Relaxed structures from a DFT study of B on Si's site in SiC (P63mc); 4H polytype, hexagonal (h) Si site

They can include metastable forms, forms that only their symmetry keeps from distorting, and reference structures, such as a clean host or a free molecule. Many lattices were held, and may come from another functional.

A supercell with the defect (1 B, 36 C and 35 Si atoms, charge -1), relaxed in r2SCAN:
72
Lattice="9.228 0 0 4.614 7.9917 0 0 0 10.0714" pbc="T T T"
Si 3.069 0 0.003
Si 6.152 0 0.003
Si 9.225 0.02 0.044
Si 4.611 2.663 0.007
Si 7.705 2.651 0.043
Si 10.744 2.651 0.043
Si 3.074 5.325 0.007
Si 6.148 5.325 0.007
Si 9.225 5.321 0.003
C 9.228 0.103 1.927
C 7.78 2.611 1.927
C 10.676 2.611 1.927
C 4.614 2.66 1.892
C 6.155 5.329 1.892
C 9.228 5.328 1.886
C 12.301 5.329 1.892
C 7.691 7.99 1.886
C 10.765 7.99 1.886
Si 3.041 1.78 2.514
Si 6.192 1.78 2.514
B 9.23 1.778 2.516
Si 4.617 4.442 2.514
Si 7.709 4.408 2.514
Si 10.752 4.408 2.514
Si 6.134 7.137 2.514
Si 9.231 7.105 2.515
Si 12.327 7.137 2.514
C 9.234 1.782 4.299
C 3.083 1.781 4.411
C 6.157 1.781 4.411
C 4.62 4.446 4.412
C 7.697 4.447 4.411
C 10.771 4.447 4.411
C 6.159 7.11 4.411
C 9.234 7.11 4.412
C 12.309 7.11 4.411
Si 3.076 0.005 5.031
Si 6.157 0.005 5.031
Si 9.231 0.034 4.996
Si 4.617 2.665 5.031
Si 7.719 2.652 4.996
Si 10.742 2.652 4.996
Si 6.157 5.332 5.031
Si 9.231 5.328 5.031
Si 12.305 5.333 5.031
C 3.076 0 6.923
C 6.153 0 6.923
C 9.229 0.007 6.906
C 4.615 2.665 6.925
C 7.696 2.66 6.906
C 10.761 2.66 6.906
C 3.077 5.327 6.925
C 6.152 5.327 6.925
C 9.229 5.327 6.923
Si 1.531 0.889 7.553
Si 4.612 0.886 7.555
Si 7.693 0.889 7.553
Si 3.065 3.545 7.556
Si 6.158 3.545 7.556
Si 9.226 3.543 7.553
Si 4.612 6.223 7.556
Si 7.688 6.213 7.555
Si 10.764 6.213 7.555
C 1.53 0.884 9.446
C 4.608 0.882 9.448
C 7.685 0.884 9.446
C 9.222 3.545 9.446
C 7.684 6.211 9.448
C 10.759 6.211 9.448
C 3.06 3.541 9.458
C 6.155 3.541 9.458
C 4.608 6.222 9.458

A supercell with the defect (1 B, 128 C and 127 Si atoms, charge -1), relaxed in r2SCAN:
256
Lattice="12.304 0 0 6.152 10.6556 0 0 0 20.1428" pbc="T T T"
Si 3.07 0.002 0.006
Si 6.151 0 0.003
Si 9.231 0.002 0.006
Si 12.303 0.023 0.048
Si 4.607 2.663 0.009
Si 7.695 2.663 0.009
Si 10.786 2.651 0.048
Si 13.82 2.651 0.048
Si 3.072 5.322 0.009
Si 6.151 5.327 0.006
Si 9.23 5.322 0.009
Si 12.303 5.321 0.006
Si 4.616 7.996 0.009
Si 7.686 7.996 0.009
Si 10.764 7.99 0.004
Si 13.842 7.99 0.003
C 3.076 0 1.887
C 6.152 -0.001 1.889
C 9.227 0 1.887
C 12.303 0.11 1.929
C 10.861 2.608 1.929
C 13.748 2.609 1.929
C 4.601 2.66 1.892
C 7.703 2.66 1.892
C 6.152 5.328 1.891
C 9.238 5.318 1.892
C 12.304 5.327 1.887
C 15.37 5.318 1.892
C 7.686 8.005 1.892
C 10.766 7.992 1.889
C 13.841 7.992 1.889
C 16.921 8.005 1.892
Si 3.03 1.778 2.515
Si 6.153 1.777 2.517
Si 9.276 1.777 2.515
B 12.306 1.778 2.515
Si 4.609 4.437 2.516
Si 7.697 4.437 2.516
Si 10.789 4.398 2.515
Si 13.821 4.399 2.515
Si 6.153 7.111 2.516
Si 9.228 7.104 2.517
Si 12.304 7.098 2.517
Si 15.381 7.104 2.517
Si 7.665 9.809 2.515
Si 10.761 9.771 2.517
Si 13.847 9.771 2.517
Si 16.943 9.809 2.515
C 12.306 1.778 4.297
C 3.077 1.776 4.41
C 6.154 1.778 4.412
C 9.231 1.776 4.41
C 4.616 4.441 4.411
C 7.693 4.441 4.411
C 10.77 4.441 4.41
C 13.842 4.442 4.41
C 6.154 7.106 4.411
C 9.23 7.105 4.412
C 12.306 7.105 4.412
C 15.382 7.105 4.412
C 7.693 9.771 4.41
C 10.768 9.769 4.412
C 13.844 9.769 4.412
C 16.919 9.771 4.41
Si 3.073 0.003 5.028
Si 6.153 0.001 5.031
Si 9.233 0.003 5.028
Si 12.305 0.034 4.992
Si 10.795 2.648 4.992
Si 13.815 2.649 4.992
Si 4.61 2.662 5.027
Si 7.697 2.662 5.027
Si 6.153 5.329 5.03
Si 9.235 5.325 5.027
Si 12.305 5.324 5.028
Si 15.376 5.325 5.027
Si 7.691 7.999 5.027
Si 10.767 7.992 5.03
Si 13.843 7.992 5.031
Si 16.919 7.999 5.027
C 3.076 0 6.921
C 6.152 0 6.922
C 9.228 0 6.921
C 12.304 0.007 6.904
C 4.614 2.664 6.92
C 7.691 2.664 6.92
C 10.772 2.661 6.904
C 13.837 2.661 6.904
C 3.076 5.328 6.92
C 6.152 5.328 6.921
C 9.229 5.328 6.92
C 12.304 5.328 6.921
C 4.614 7.993 6.92
C 7.69 7.993 6.92
C 10.766 7.992 6.922
C 13.842 7.992 6.922
Si 1.533 0.89 7.54
Si 4.612 0.887 7.548
Si 7.691 0.887 7.549
Si 10.769 0.89 7.54
Si 3.069 3.547 7.539
Si 9.234 3.547 7.539
Si 12.303 3.547 7.54
Si 6.151 3.551 7.547
Si 4.613 6.216 7.547
Si 7.69 6.216 7.547
Si 10.766 6.214 7.548
Si 13.841 6.214 7.548
Si 6.151 8.887 7.539
Si 9.227 8.88 7.548
Si 12.303 8.879 7.55
Si 15.38 8.88 7.548
C 1.536 0.887 9.442
C 4.612 0.886 9.446
C 7.688 0.886 9.446
C 10.764 0.886 9.442
C 3.072 3.549 9.441
C 9.228 3.549 9.441
C 12.302 3.55 9.442
C 6.15 3.55 9.445
C 4.612 6.214 9.445
C 7.688 6.214 9.445
C 10.764 6.214 9.446
C 13.84 6.214 9.446
C 6.15 8.88 9.441
C 9.226 8.878 9.446
C 12.302 8.878 9.447
C 15.378 8.878 9.446
Si -0.001 0 10.065
Si 3.074 0 10.067
Si 6.151 0 10.069
Si 9.228 0 10.067
Si 1.536 2.662 10.065
Si 4.612 2.663 10.066
Si 7.69 2.663 10.066
Si 10.766 2.662 10.065
Si 3.075 5.326 10.066
Si 6.151 5.327 10.068
Si 9.227 5.326 10.066
Si 12.303 5.325 10.067
Si 4.614 7.992 10.066
Si 7.688 7.992 10.066
Si 10.764 7.991 10.069
Si 13.841 7.99 10.069
C 0 0 11.956
C 3.075 0 11.957
C 6.152 0 11.958
C 9.228 0 11.957
C 1.538 2.664 11.956
C 4.613 2.664 11.957
C 7.69 2.664 11.957
C 10.766 2.664 11.956
C 3.076 5.327 11.957
C 6.152 5.328 11.958
C 9.228 5.327 11.957
C 12.304 5.327 11.957
C 4.614 7.992 11.957
C 7.689 7.992 11.957
C 10.765 7.991 11.958
C 13.842 7.991 11.958
Si 3.076 1.777 12.589
Si 6.153 1.777 12.59
Si 9.229 1.777 12.589
Si 12.305 1.777 12.589
Si 4.615 4.44 12.59
Si 7.691 4.44 12.59
Si 10.767 4.44 12.589
Si 13.843 4.44 12.589
Si 6.153 7.104 12.59
Si 9.228 7.104 12.59
Si 12.305 7.104 12.59
Si 15.381 7.104 12.59
Si 7.69 9.768 12.589
Si 10.766 9.768 12.59
Si 13.843 9.768 12.59
Si 16.919 9.768 12.589
C 3.078 1.778 14.484
C 6.154 1.779 14.485
C 9.23 1.778 14.484
C 12.306 1.778 14.483
C 4.616 4.442 14.484
C 7.692 4.442 14.484
C 10.768 4.441 14.484
C 13.844 4.441 14.484
C 6.154 7.105 14.484
C 9.229 7.105 14.485
C 12.306 7.105 14.484
C 15.383 7.105 14.485
C 7.692 9.769 14.484
C 10.768 9.77 14.484
C 13.844 9.77 14.484
C 16.92 9.769 14.484
Si 0.001 0.001 15.112
Si 3.076 0.001 15.111
Si 6.153 0.001 15.11
Si 9.23 0.001 15.111
Si 1.539 2.665 15.112
Si 4.614 2.665 15.113
Si 7.692 2.665 15.113
Si 10.767 2.665 15.112
Si 3.077 5.328 15.113
Si 6.153 5.329 15.112
Si 9.229 5.327 15.113
Si 12.305 5.328 15.111
Si 4.616 7.993 15.113
Si 7.69 7.993 15.113
Si 10.767 7.992 15.11
Si 13.843 7.992 15.11
C 0 0.002 16.996
C 3.075 0.001 16.996
C 6.152 0 16.995
C 9.229 0.001 16.996
C 1.537 2.663 16.996
C 4.612 2.665 16.999
C 7.692 2.665 16.999
C 10.767 2.663 16.996
C 3.076 5.326 16.999
C 6.152 5.328 16.998
C 9.228 5.326 16.999
C 12.304 5.327 16.997
C 4.616 7.993 16.999
C 7.689 7.993 16.999
C 10.766 7.992 16.995
C 13.842 7.992 16.995
Si 1.535 0.889 17.637
Si 4.612 0.887 17.631
Si 7.69 0.887 17.631
Si 10.768 0.889 17.637
Si 3.07 3.548 17.641
Si 9.233 3.548 17.641
Si 12.303 3.548 17.637
Si 6.151 3.551 17.634
Si 4.613 6.215 17.634
Si 7.69 6.216 17.634
Si 10.766 6.214 17.631
Si 13.841 6.214 17.631
Si 6.151 8.886 17.641
Si 9.227 8.88 17.631
Si 12.303 8.879 17.629
Si 15.38 8.88 17.631
C 1.535 0.887 19.522
C 4.612 0.886 19.521
C 7.688 0.886 19.521
C 10.765 0.887 19.522
C 3.063 3.544 19.534
C 6.15 3.549 19.524
C 9.237 3.544 19.534
C 12.302 3.548 19.522
C 4.611 6.215 19.525
C 7.689 6.215 19.525
C 10.765 6.214 19.521
C 13.839 6.214 19.521
C 6.15 8.891 19.534
C 9.226 8.879 19.521
C 12.302 8.878 19.52
C 15.378 8.878 19.521

A supercell with the defect (1 B, 36 C and 35 Si atoms, charge -1), relaxed in HSE06 with r2SCAN's correction to the forces for the k-mesh:
72
Lattice="9.2062 0 0 4.6031 7.9728 0 0 0 10.0483" pbc="T T T"
Si 3.062 0 0.002
Si 6.138 0 0.002
Si 9.203 0.02 0.044
Si 7.688 2.644 0.044
Si 10.718 2.644 0.044
Si 4.6 2.656 0.007
Si 3.066 5.313 0.007
Si 6.133 5.313 0.007
Si 9.203 5.309 0.002
C 9.206 0.108 1.925
C 7.766 2.602 1.925
C 10.646 2.602 1.925
C 4.603 2.653 1.888
C 6.141 5.316 1.888
C 9.206 5.316 1.882
C 12.272 5.316 1.888
C 7.673 7.971 1.882
C 10.739 7.971 1.882
Si 3.033 1.776 2.509
Si 6.178 1.776 2.509
B 9.209 1.774 2.511
Si 4.606 4.431 2.509
Si 7.691 4.397 2.509
Si 10.726 4.397 2.509
Si 6.119 7.12 2.509
Si 9.209 7.089 2.51
Si 12.299 7.121 2.509
C 9.212 1.778 4.282
C 3.076 1.776 4.401
C 6.143 1.777 4.401
C 4.609 4.435 4.402
C 7.679 4.436 4.401
C 10.746 4.436 4.401
C 6.145 7.093 4.401
C 9.212 7.093 4.402
C 12.28 7.093 4.401
Si 3.069 0.005 5.019
Si 6.143 0.005 5.019
Si 9.209 0.034 4.983
Si 7.702 2.645 4.983
Si 10.717 2.645 4.983
Si 4.606 2.658 5.019
Si 6.143 5.32 5.019
Si 9.209 5.316 5.019
Si 12.276 5.32 5.019
C 3.069 0 6.907
C 6.139 0 6.907
C 9.207 0.007 6.889
C 4.604 2.659 6.91
C 7.679 2.654 6.889
C 10.735 2.654 6.889
C 3.07 5.315 6.91
C 6.137 5.315 6.91
C 9.207 5.315 6.907
Si 1.527 0.887 7.535
Si 4.601 0.884 7.538
Si 7.675 0.887 7.535
Si 3.058 3.536 7.539
Si 6.144 3.536 7.539
Si 9.204 3.535 7.535
Si 4.601 6.209 7.539
Si 7.67 6.199 7.538
Si 10.739 6.199 7.538
C 1.526 0.882 9.424
C 4.597 0.88 9.426
C 7.667 0.882 9.424
C 3.052 3.532 9.437
C 6.142 3.532 9.437
C 9.2 3.536 9.424
C 4.597 6.208 9.437
C 7.666 6.196 9.426
C 10.734 6.196 9.426

A supercell with the defect (1 B, 36 C and 35 Si atoms, charge -1), relaxed in PBEsol with r2SCAN's correction to the forces for the k-mesh:
72
Lattice="9.2371 0 0 4.6185 7.9995 0 0 0 10.0796" pbc="T T T"
Si 3.071 0 0.002
Si 6.158 0 0.002
Si 9.233 0.021 0.046
Si 4.615 2.665 0.007
Si 7.714 2.653 0.046
Si 10.753 2.653 0.046
Si 6.153 5.33 0.007
Si 9.233 5.326 0.002
Si 12.313 5.33 0.007
C 9.237 0.117 1.934
C 7.799 2.606 1.934
C 10.676 2.608 1.934
C 4.619 2.662 1.895
C 6.161 5.334 1.895
C 9.237 5.333 1.888
C 12.313 5.334 1.895
C 7.698 7.998 1.888
C 10.775 7.998 1.888
Si 3.042 1.782 2.516
Si 6.2 1.782 2.516
B 9.24 1.78 2.519
Si 4.621 4.446 2.516
Si 7.717 4.41 2.516
Si 10.762 4.41 2.516
Si 6.138 7.145 2.516
Si 9.239 7.112 2.517
Si 12.341 7.145 2.516
C 9.244 1.784 4.287
C 3.086 1.783 4.415
C 6.164 1.783 4.415
C 4.625 4.45 4.416
C 7.704 4.452 4.415
C 10.783 4.452 4.415
C 6.166 7.117 4.415
C 9.243 7.117 4.415
C 12.321 7.117 4.415
Si 3.08 0.005 5.035
Si 6.164 0.005 5.035
Si 9.24 0.036 4.998
Si 4.622 2.668 5.035
Si 7.729 2.654 4.998
Si 10.752 2.654 4.998
Si 6.163 5.338 5.035
Si 9.24 5.334 5.035
Si 12.317 5.338 5.035
C 3.079 0 6.929
C 6.159 0 6.929
C 9.238 0.007 6.909
C 4.619 2.668 6.932
C 7.705 2.662 6.909
C 10.771 2.663 6.909
C 3.081 5.332 6.932
C 6.158 5.332 6.932
C 9.238 5.332 6.929
Si 1.532 0.89 7.558
Si 4.617 0.887 7.561
Si 7.701 0.89 7.558
Si 3.068 3.547 7.562
Si 6.166 3.547 7.562
Si 9.235 3.546 7.558
Si 4.617 6.231 7.562
Si 7.695 6.219 7.561
Si 10.775 6.219 7.561
C 1.531 0.885 9.453
C 4.612 0.883 9.455
C 7.693 0.884 9.453
C 3.061 3.544 9.467
C 6.163 3.543 9.467
C 9.23 3.547 9.453
C 4.612 6.23 9.467
C 7.691 6.217 9.455
C 10.77 6.217 9.455
